Relaxed surfaces of ScAl3 (Pm-3m)

Miller indices refer to the conventional cell with roughly a = 4.1 Å. A slab's termination, or an adsorbate's site, needn't be the most stable one. Unless it was free, the lattice is the bulk crystal's, which may come from another functional.

A (111) slab (21 Al and 7 Sc atoms), relaxed in r2SCAN:
28
Lattice="5.7745 0 0 2.8873 5.0009 0 0 0 29.0446" pbc="T T F"
Al 2.887 0.03 7.303
Al 1.47 2.485 7.303
Al 4.305 2.485 7.303
Sc 0 0 7.471
Al 1.468 0.848 9.753
Al 4.306 0.848 9.753
Al 2.887 3.306 9.753
Sc 5.775 3.334 9.819
Sc 2.887 1.667 12.152
Al 5.775 1.664 12.155
Al 4.328 4.169 12.155
Al 7.221 4.169 12.155
Sc 0 0 14.522
Al 2.887 0 14.522
Al 1.444 2.5 14.522
Al 4.331 2.5 14.522
Al 1.441 0.832 16.89
Al 4.333 0.832 16.89
Al 2.887 3.337 16.89
Sc 5.775 3.334 16.892
Sc 2.887 1.667 19.225
Al 5.775 1.695 19.291
Al 4.355 4.153 19.291
Al 7.194 4.153 19.291
Sc 0 0 21.574
Al 4.357 2.515 21.741
Al 7.192 2.515 21.741
Al 5.775 4.971 21.741

A (221) slab (48 Al and 16 Sc atoms), relaxed in r2SCAN:
64
Lattice="5.7745 0 0 0 17.3235 0 0 0 25.7885" pbc="T T F"
Al 1.394 1.32 7.552
Al 4.38 1.32 7.552
Al 0 16.303 7.978
Al 2.887 7.556 8.058
Sc 0 7.728 8.097
Sc 2.887 16.333 8.174
Al 1.412 5.301 8.742
Al 4.363 5.301 8.742
Al 1.454 13.895 8.684
Al 4.321 13.895 8.684
Al 0 2.939 9.258
Al 2.887 11.574 9.38
Sc 2.887 2.878 9.514
Sc 0 11.533 9.477
Al 1.467 9.151 10.068
Al 4.307 9.151 10.068
Al 1.415 0.465 10.168
Al 4.359 0.465 10.168
Al 0 6.739 10.824
Al 2.887 15.353 10.83
Sc 2.887 6.738 10.92
Sc 0 15.395 10.898
Al 1.425 4.344 11.497
Al 4.349 4.344 11.497
Al 1.464 12.993 11.494
Al 4.31 12.993 11.494
Sc 0 1.937 12.2
Al 2.887 1.936 12.196
Al 0 10.567 12.175
Sc 2.887 10.583 12.21
Al 1.433 8.191 12.871
Al 4.341 8.191 12.871
Al 1.433 16.832 12.917
Al 4.341 16.832 12.917
Sc 0 5.763 13.588
Al 2.887 5.764 13.592
Sc 2.887 14.44 13.579
Al 0 14.456 13.613
Al 1.425 3.355 14.292
Al 4.349 3.355 14.292
Al 1.464 12.03 14.294
Al 4.31 12.03 14.294
Sc 2.887 0.961 14.869
Sc 0 9.628 14.89
Al 0 0.96 14.964
Al 2.887 9.67 14.959
Al 1.415 7.234 15.621
Al 4.359 7.234 15.621
Al 1.467 15.872 15.72
Al 4.307 15.872 15.72
Sc 2.887 4.822 16.275
Sc 0 13.489 16.312
Al 2.887 13.449 16.408
Al 0 4.76 16.53
Al 1.412 2.398 17.046
Al 4.363 2.398 17.046
Al 1.454 11.128 17.105
Al 4.321 11.128 17.105
Sc 2.887 8.69 17.615
Al 2.887 0.144 17.731
Sc 0 17.295 17.691
Al 0 8.72 17.811
Al 1.394 6.379 18.236
Al 4.38 6.379 18.236

A (211) slab (42 Al and 14 Sc atoms), relaxed in r2SCAN:
56
Lattice="5.7745 0 0 0 14.1446 0 0 0 26.5687" pbc="T T F"
Al 1.373 0.056 7.598
Al 4.402 0.056 7.598
Al 2.887 2.387 8.154
Sc 0 2.364 8.343
Sc 0 9.384 8.267
Al 2.887 9.642 8.294
Al 1.477 4.724 8.963
Al 4.297 4.724 8.963
Al 1.42 11.799 9.02
Al 4.355 11.799 9.02
Al 0 7.016 9.825
Sc 2.887 7.118 9.818
Al 0 14.14 10.028
Sc 2.887 14.123 10.026
Al 1.447 9.432 10.747
Al 4.328 9.432 10.747
Al 1.476 2.375 10.768
Al 4.299 2.375 10.768
Al 2.887 4.729 11.529
Sc 0 4.697 11.601
Al 2.887 11.757 11.588
Sc 0 11.779 11.672
Al 1.44 7.083 12.377
Al 4.334 7.083 12.377
Al 1.455 14.126 12.504
Al 4.319 14.126 12.504
Al 0 2.357 13.284
Sc 2.887 2.357 13.284
Al 0 9.43 13.284
Sc 2.887 9.43 13.284
Al 1.455 4.733 14.065
Al 4.319 4.733 14.065
Al 1.44 11.777 14.191
Al 4.334 11.777 14.191
Sc 0 7.08 14.897
Sc 0 0.018 14.968
Al 2.887 7.103 14.981
Al 2.887 14.131 15.04
Al 1.476 2.34 15.801
Al 4.299 2.34 15.801
Al 1.447 9.427 15.822
Al 4.328 9.427 15.822
Al 0 4.72 16.541
Sc 2.887 4.736 16.543
Al 0 11.844 16.744
Sc 2.887 11.741 16.751
Al 1.42 7.06 17.548
Al 4.355 7.06 17.548
Al 1.477 14.136 17.605
Al 4.297 14.136 17.605
Sc 0 2.351 18.225
Al 2.887 9.218 18.275
Sc 0 9.476 18.302
Al 2.887 2.327 18.415
Al 1.373 4.659 18.97
Al 4.402 4.659 18.97

A (221) slab (24 Al and 8 Sc atoms), relaxed in r2SCAN with the first 12 atoms held:
32
Lattice="5.7745 0 0 2.8873 8.6618 0 0 0 25.108" pbc="T T F"
Sc 2.887 6.737 10.853
Al 5.775 6.737 10.853
Al 1.444 4.331 11.533
Al 4.331 4.331 11.533
Al 2.887 1.925 12.214
Sc 5.775 1.925 12.214
Al 4.331 8.181 12.894
Al 7.218 8.181 12.894
Al 2.887 5.775 13.575
Sc 5.775 5.775 13.575
Al 1.444 3.368 14.255
Al 4.331 3.368 14.255
Al 4.385 1.347 7.543
Al 1.393 1.35 7.544
Al 2.888 7.671 7.957
Sc 5.775 7.693 8.175
Al 4.345 5.266 8.687
Al 7.205 5.265 8.688
Al 5.775 2.933 9.282
Sc 2.888 2.893 9.527
Al 1.41 0.483 10.157
Al 4.363 0.483 10.159
Sc 2.888 0.952 14.856
Al 5.775 0.997 14.967
Al 4.358 7.203 15.713
Al 7.193 7.203 15.712
Sc 2.888 4.824 16.299
Al 5.776 4.762 16.386
Al 1.413 2.431 17.046
Al 4.363 2.43 17.043
Al 2.887 0.16 17.702
Sc 2.888 8.655 17.664

A (110) slab (30 Al and 10 Sc atoms), relaxed in r2SCAN:
40
Lattice="5.7745 0 0 0 8.1664 0 0 0 29.3363" pbc="T T F"
Al 1.486 6.125 7.591
Al 4.289 6.125 7.591
Al 2.887 4.103 8.74
Al 2.887 8.146 8.74
Sc 0 0.011 8.92
Sc 0 4.072 8.92
Al 1.475 2.042 10.219
Al 4.3 2.042 10.219
Al 1.489 6.125 10.326
Al 4.286 6.125 10.326
Al 0 0.021 11.771
Sc 2.887 0.029 11.762
Al 0 4.062 11.771
Sc 2.887 4.054 11.762
Al 1.447 2.042 13.222
Al 4.327 2.042 13.222
Al 1.451 6.125 13.219
Al 4.323 6.125 13.219
Sc 0 0 14.668
Al 2.887 0 14.668
Sc 0 4.083 14.668
Al 2.887 4.083 14.668
Al 1.451 2.042 16.117
Al 4.323 2.042 16.117
Al 1.447 6.125 16.115
Al 4.327 6.125 16.115
Al 0 4.105 17.566
Sc 2.887 4.112 17.575
Al 0 8.145 17.566
Sc 2.887 8.137 17.575
Al 1.489 2.042 19.01
Al 4.286 2.042 19.01
Al 1.475 6.125 19.117
Al 4.3 6.125 19.117
Sc 0 4.095 20.416
Sc 0 8.155 20.416
Al 2.887 0.02 20.596
Al 2.887 4.063 20.596
Al 1.486 2.042 21.745
Al 4.289 2.042 21.745

A (211) slab (21 Al and 7 Sc atoms), relaxed in r2SCAN with the first 12 atoms held:
28
Lattice="5.7745 0 0 0 7.0723 0 0 0 25.7352" pbc="T T F"
Al 1.444 2.357 10.784
Al 4.331 2.357 10.784
Sc 0 4.715 11.617
Al 2.887 4.715 11.617
Al 1.444 0 12.451
Al 4.331 0 12.451
Al 0 2.357 13.284
Sc 2.887 2.357 13.284
Al 1.444 4.715 14.118
Al 4.331 4.715 14.118
Sc 0 0 14.951
Al 2.887 0 14.951
Al 1.371 0.068 7.551
Al 4.403 0.068 7.551
Al 2.887 2.426 8.166
Sc 0 2.378 8.323
Al 1.454 4.724 8.997
Al 4.32 4.724 8.997
Al 0 0.002 9.979
Sc 2.887 7.055 9.967
Al 1.463 2.339 15.812
Al 4.312 2.339 15.812
Sc 2.887 4.681 16.658
Al 0 4.762 16.69
Al 1.45 7.062 17.546
Al 4.325 7.062 17.546
Al 2.887 2.169 18.268
Sc 0 2.401 18.259

A (311) slab (27 Al and 9 Sc atoms), relaxed in r2SCAN:
36
Lattice="5.7745 0 0 2.8873 9.576 0 0 0 24.749" pbc="T T F"
Sc 2.887 9.514 7.438
Al 2.887 0.198 7.503
Al 4.408 4.763 7.533
Al 7.141 4.763 7.533
Al 2.887 6.894 8.509
Al 1.418 2.198 8.579
Al 4.357 2.198 8.579
Sc 5.775 7.035 8.59
Sc 2.887 4.323 9.936
Al 5.775 4.355 9.926
Al 4.331 9.146 9.886
Al 7.218 9.146 9.886
Al 2.887 1.721 11.094
Al 4.324 6.544 11.094
Al 7.225 6.544 11.094
Sc 5.775 1.722 11.179
Al 1.444 3.917 12.375
Al 4.331 3.917 12.375
Al 2.887 8.705 12.375
Sc 5.775 8.705 12.375
Sc 2.887 6.113 13.57
Al 1.437 1.291 13.655
Al 4.338 1.291 13.655
Al 5.775 6.114 13.655
Al 2.887 3.48 14.823
Sc 5.775 3.512 14.813
Al 4.331 8.265 14.863
Al 7.218 8.265 14.863
Sc 2.887 0.8 16.159
Al 5.775 0.941 16.24
Al 4.305 5.637 16.17
Al 7.244 5.637 16.17
Al 1.521 3.072 17.216
Al 4.254 3.072 17.216
Al 5.775 7.637 17.246
Sc 2.887 7.897 17.311

A (110) slab (15 Al and 5 Sc atoms), relaxed in r2SCAN with the first 8 atoms held:
20
Lattice="4.0832 0 0 0 5.7745 0 0 0 27.8927" pbc="T T F"
Al 2.042 1.444 11.781
Al 2.042 4.331 11.781
Sc 0 0 13.225
Al 0 2.887 13.225
Al 2.042 1.444 14.668
Al 2.042 4.331 14.668
Al 0 0 16.112
Sc 0 2.887 16.112
Sc 0 0 7.434
Al 0 2.887 7.425
Al 2.042 1.46 8.82
Al 2.042 4.314 8.82
Al 0 0 10.331
Sc 0 2.887 10.365
Al 2.042 1.462 17.575
Al 2.042 4.313 17.575
Sc 0 0 18.968
Al 0 2.887 19.213
Al 2.042 1.494 20.389
Al 2.042 4.281 20.389

A (310) slab (48 Al and 16 Sc atoms), relaxed in r2SCAN:
64
Lattice="8.1664 0 0 0 12.9122 0 0 0 25.2298" pbc="T T F"
Al 2.042 10.967 7.535
Al 2.042 3.09 7.717
Al 4.652 2.463 7.927
Al 7.597 2.463 7.927
Sc 0.078 8.964 8.05
Sc 4.005 8.964 8.05
Al 2.042 0.545 8.602
Al 6.125 0.44 8.753
Al 2.042 7.084 8.829
Al 6.125 7.14 8.798
Al 0.03 11.618 9.238
Al 4.054 11.618 9.238
Sc 0.051 5.062 9.259
Sc 4.033 5.062 9.259
Al 6.125 9.72 9.9
Al 2.042 9.643 10.017
Al 6.125 3.23 10.059
Al 2.042 3.278 10.312
Al 4.087 7.716 10.644
Al 8.163 7.716 10.644
Sc 0.001 1.279 10.672
Sc 4.082 1.279 10.672
Al 2.042 12.236 11.201
Al 2.042 5.84 11.303
Al 6.125 5.789 11.264
Al 6.125 12.256 11.343
Sc 4.089 10.317 11.949
Sc 8.161 10.317 11.949
Al 4.11 3.89 11.977
Al 8.14 3.89 11.977
Al 6.125 1.973 12.578
Al 6.125 8.385 12.577
Al 2.042 1.901 12.652
Al 2.042 8.401 12.653
Sc 0.006 6.469 13.281
Sc 4.078 6.469 13.281
Al 0.027 12.895 13.252
Al 4.057 12.895 13.252
Al 2.042 4.53 13.887
Al 6.125 10.946 13.927
Al 6.125 4.55 14.029
Al 2.042 10.996 13.965
Sc -0.001 2.595 14.558
Sc 4.084 2.595 14.558
Al 0.004 9.07 14.585
Al 4.08 9.07 14.585
Al 6.125 0.596 14.917
Al 2.042 0.643 15.171
Al 6.125 7.143 15.213
Al 2.042 7.065 15.33
Al 4.113 5.168 15.991
Al 8.137 5.168 15.991
Sc 4.134 11.723 15.971
Sc 8.116 11.723 15.971
Al 2.042 9.646 16.432
Al 6.125 9.702 16.4
Al 2.042 3.434 16.477
Al 6.125 3.329 16.628
Sc 4.161 7.822 17.18
Sc 8.088 7.822 17.18
Al 0.569 1.411 17.303
Al 3.514 1.411 17.303
Al 6.125 0.784 17.513
Al 6.125 5.819 17.695
